Relaxed structures: Fm-3m Ag(111) on Pbcn W2C(010)

10 cells of Ag(111) on 3 of W2C(010), with [1-21] along [001]; the film is strained by +3.9% and −2.2% in the plane and −0.4% along its normal. The learned potential PET-MAD placed the film on the substrate, for up to three pairs of terminations. DFT then relaxed up to 6 Å on each side of the interface, with the rest of the substrate held and the rest of the film rigid, and the same atoms of each slab alone.

The interface (Ag50C24W48), relaxed in r2SCAN+rVV10:
122
Lattice="0 5.1941 0 -14.1144 0 0 0 0 35.84" pbc="T T F"
C -11.766 1.294 6.792
C -7.061 1.294 6.792
C -2.356 1.294 6.792
W -10.509 2.858 7.133
W -5.804 2.858 7.133
W -1.1 2.858 7.133
W -13.016 4.918 7.136
W -8.311 4.918 7.136
W -3.607 4.918 7.136
W -10.494 0.4 8.356
W -5.789 0.4 8.356
W -1.085 0.4 8.356
W -13.027 2.187 8.357
W -8.322 2.187 8.357
W -3.617 2.187 8.357
C -11.76 3.89 8.365
C -7.056 3.89 8.365
C -2.351 3.89 8.365
C -9.409 1.295 9.947
C -4.705 1.295 9.947
C 0 1.295 9.947
W -12.899 4.747 9.948
W -8.194 4.747 9.948
W -3.489 4.747 9.948
W -10.627 3.035 9.952
W -5.922 3.035 9.952
W -1.218 3.035 9.952
W -10.626 0.425 11.427
W -5.921 0.425 11.427
W -1.216 0.425 11.427
W -12.9 2.166 11.427
W -8.195 2.166 11.427
W -3.49 2.166 11.427
C -9.409 3.893 11.423
C -4.705 3.893 11.423
C 0 3.893 11.423
C -11.765 1.296 12.993
C -7.064 1.296 12.985
C -2.346 1.296 12.987
W -10.554 3.028 12.974
W -5.851 3.029 12.962
W -1.137 3.028 12.97
W -12.974 4.758 12.976
W -8.273 4.759 12.968
W -3.559 4.758 12.965
W -10.525 0.439 14.438
W -5.824 0.437 14.423
W -1.111 0.438 14.44
W -13.004 2.155 14.442
W -8.299 2.155 14.436
W -3.586 2.155 14.425
C -11.765 3.895 14.48
C -7.065 3.897 14.469
C -2.344 3.889 14.472
C -4.71 1.292 16.048
W -10.661 3.012 16.04
W -5.958 2.988 16.011
W -1.251 3.004 16.047
W -12.867 4.772 16.049
W -8.158 4.795 16.037
W -3.455 4.793 16.011
C -9.403 1.31 16.059
C -0.004 1.289 16.062
W -10.649 0.313 17.323
W -5.95 0.256 17.299
W -1.263 0.284 17.326
W -12.875 2.279 17.339
W -8.149 2.33 17.32
W -3.467 2.321 17.295
C -4.705 3.888 17.536
C -9.411 3.909 17.578
C -0.002 3.886 17.602
Ag -1.789 3.76 19.641
Ag -3.128 1.137 19.695
Ag -11.664 1.304 19.715
Ag -6.057 1.415 19.73
Ag -10.251 3.806 19.698
Ag -4.597 3.888 19.749
Ag -13.059 3.978 19.701
Ag -7.407 3.968 19.679
Ag -8.861 1.225 19.75
Ag -0.335 1.315 19.77
Ag -10.242 0.325 22.045
Ag -1.76 0.302 22.042
Ag -4.596 0.365 22.038
Ag -3.176 2.922 22.018
Ag -11.651 2.956 22.037
Ag -8.816 2.951 22.036
Ag -13.055 0.357 22.079
Ag -7.414 0.359 22.072
Ag -6.004 2.984 22.076
Ag -0.352 2.96 22.066
Ag -13.055 2.014 24.382
Ag -10.232 2.014 24.382
Ag -7.409 2.014 24.382
Ag -4.586 2.014 24.382
Ag -1.764 2.014 24.382
Ag -11.644 4.612 24.382
Ag -8.821 4.612 24.382
Ag -5.998 4.612 24.382
Ag -3.175 4.612 24.382
Ag -0.352 4.612 24.382
Ag -11.643 1.078 26.705
Ag -8.82 1.078 26.705
Ag -5.997 1.078 26.705
Ag -3.174 1.078 26.705
Ag -0.351 1.078 26.705
Ag -13.054 3.675 26.705
Ag -10.232 3.675 26.705
Ag -7.409 3.675 26.705
Ag -4.586 3.675 26.705
Ag -1.763 3.675 26.705
Ag -13.055 0.139 29.044
Ag -10.232 0.139 29.044
Ag -7.409 0.139 29.044
Ag -4.586 0.139 29.044
Ag -1.763 0.139 29.044
Ag -11.643 2.736 29.044
Ag -8.821 2.736 29.044
Ag -5.998 2.736 29.044
Ag -3.175 2.736 29.044
Ag -0.352 2.736 29.044

The strained slab of Fm-3m Ag(111) alone (Ag50), relaxed in r2SCAN+rVV10:
50
Lattice="0 5.1941 0 -14.1144 0 0 0 0 22.4" pbc="T T F"
Ag -11.658 1.292 6.535
Ag -8.835 1.291 6.533
Ag -6.012 1.292 6.536
Ag -3.189 1.292 6.534
Ag -0.367 1.293 6.534
Ag -13.069 3.89 6.537
Ag -10.247 3.889 6.535
Ag -7.424 3.889 6.536
Ag -4.601 3.89 6.536
Ag -1.777 3.89 6.536
Ag -13.066 0.364 8.877
Ag -10.243 0.362 8.877
Ag -7.42 0.363 8.876
Ag -4.597 0.362 8.878
Ag -1.774 0.362 8.877
Ag -11.655 2.958 8.877
Ag -8.832 2.958 8.877
Ag -6.009 2.96 8.877
Ag -3.185 2.958 8.876
Ag -0.363 2.959 8.877
Ag -13.065 2.021 11.205
Ag -10.242 2.021 11.205
Ag -7.419 2.021 11.205
Ag -4.596 2.021 11.205
Ag -1.773 2.021 11.205
Ag -11.653 4.618 11.205
Ag -8.831 4.618 11.205
Ag -6.008 4.618 11.205
Ag -3.185 4.618 11.205
Ag -0.362 4.618 11.205
Ag -11.653 1.084 13.527
Ag -8.83 1.084 13.527
Ag -6.007 1.084 13.527
Ag -3.184 1.084 13.527
Ag -0.361 1.084 13.527
Ag -13.064 3.682 13.527
Ag -10.241 3.682 13.527
Ag -7.418 3.682 13.527
Ag -4.596 3.682 13.527
Ag -1.773 3.682 13.527
Ag -13.065 0.146 15.867
Ag -10.242 0.146 15.867
Ag -7.419 0.146 15.867
Ag -4.596 0.146 15.867
Ag -1.773 0.146 15.867
Ag -11.653 2.743 15.867
Ag -8.83 2.743 15.867
Ag -6.008 2.743 15.867
Ag -3.185 2.743 15.867
Ag -0.362 2.743 15.867

The interface (Ag50C24W48), relaxed in r2SCAN+rVV10:
122
Lattice="0 5.1941 0 -14.1144 0 0 0 0 35.84" pbc="T T F"
C -11.767 3.896 6.768
C -7.062 3.896 6.768
C -2.357 3.896 6.768
W -10.771 0.396 7.055
W -6.066 0.396 7.055
W -1.361 0.396 7.055
W -12.745 2.192 7.058
W -8.04 2.192 7.058
W -3.335 2.192 7.058
C -9.411 1.294 8.395
C -4.706 1.294 8.395
C -0.001 1.294 8.395
W -10.602 3.009 8.402
W -5.897 3.009 8.402
W -1.192 3.009 8.402
W -12.921 4.775 8.404
W -8.216 4.775 8.404
W -3.511 4.775 8.404
W -10.614 0.425 9.925
W -5.91 0.425 9.925
W -1.205 0.425 9.925
W -12.911 2.167 9.922
W -8.207 2.167 9.922
W -3.502 2.167 9.922
C -9.41 3.893 9.911
C -4.705 3.893 9.911
C 0 3.893 9.911
W -10.549 3.02 11.436
W -5.844 3.02 11.436
W -1.139 3.02 11.436
W -12.976 4.77 11.438
W -8.271 4.77 11.438
W -3.566 4.77 11.438
C -11.762 1.299 11.462
C -7.057 1.299 11.462
C -2.352 1.299 11.462
W -5.861 0.409 12.941
W -1.148 0.415 12.939
W -12.96 2.187 12.938
W -3.558 2.178 12.941
C -11.752 3.895 12.93
C -7.066 3.895 12.933
C -2.354 3.894 12.921
W -10.559 0.42 12.95
W -8.258 2.177 12.95
C -14.102 1.3 14.45
C -9.406 1.299 14.473
C -4.721 1.294 14.456
W -10.615 3.021 14.503
W -5.925 3.015 14.494
W -1.206 3.014 14.47
W -12.896 4.774 14.486
W -8.201 4.769 14.509
W -3.502 4.772 14.474
W -1.197 0.407 15.919
W -3.506 2.181 15.924
W -10.616 0.422 15.958
W -5.897 0.41 15.97
W -12.923 2.19 15.954
W -8.204 2.175 15.967
C -4.699 3.891 16.031
C -0.006 3.896 16.029
C -9.409 3.896 16.07
W -6.024 3.013 17.399
W -1.358 3.004 17.363
W -10.791 3.055 17.412
W -8.04 4.738 17.428
W -12.797 4.789 17.389
W -3.338 4.766 17.366
C -2.348 1.288 17.533
C -11.78 1.317 17.594
C -7.044 1.285 17.617
Ag -5.232 1.091 19.527
Ag -13.737 1.382 19.605
Ag -10.887 1.192 19.701
Ag -8.086 1.366 19.716
Ag -3.935 3.683 19.747
Ag -9.482 3.878 19.742
Ag -2.427 1.284 19.761
Ag -0.97 4.008 19.805
Ag -12.276 3.824 19.863
Ag -6.717 3.89 19.891
Ag -3.862 0.311 22.021
Ag -9.497 0.339 22.057
Ag -12.336 0.361 22.072
Ag -6.675 0.364 22.103
Ag -1.027 0.385 22.106
Ag -13.738 2.932 22.103
Ag -10.898 2.9 22.095
Ag -8.101 2.929 22.129
Ag -5.27 2.868 22.083
Ag -2.441 2.942 22.083
Ag -12.327 1.998 24.417
Ag -9.504 1.998 24.417
Ag -6.681 1.998 24.417
Ag -3.859 1.998 24.417
Ag -1.036 1.998 24.417
Ag -13.739 4.595 24.417
Ag -10.916 4.595 24.417
Ag -8.093 4.595 24.417
Ag -5.27 4.595 24.417
Ag -2.447 4.595 24.417
Ag -13.738 1.061 26.739
Ag -10.915 1.061 26.739
Ag -8.092 1.061 26.739
Ag -5.269 1.061 26.739
Ag -2.447 1.061 26.739
Ag -12.327 3.658 26.739
Ag -9.504 3.658 26.739
Ag -6.681 3.658 26.739
Ag -3.858 3.658 26.739
Ag -1.035 3.658 26.739
Ag -12.327 0.123 29.078
Ag -9.504 0.123 29.078
Ag -6.681 0.123 29.078
Ag -3.858 0.123 29.078
Ag -1.036 0.123 29.078
Ag -13.739 2.72 29.078
Ag -10.916 2.72 29.078
Ag -8.093 2.72 29.078
Ag -5.27 2.72 29.078
Ag -2.447 2.72 29.078
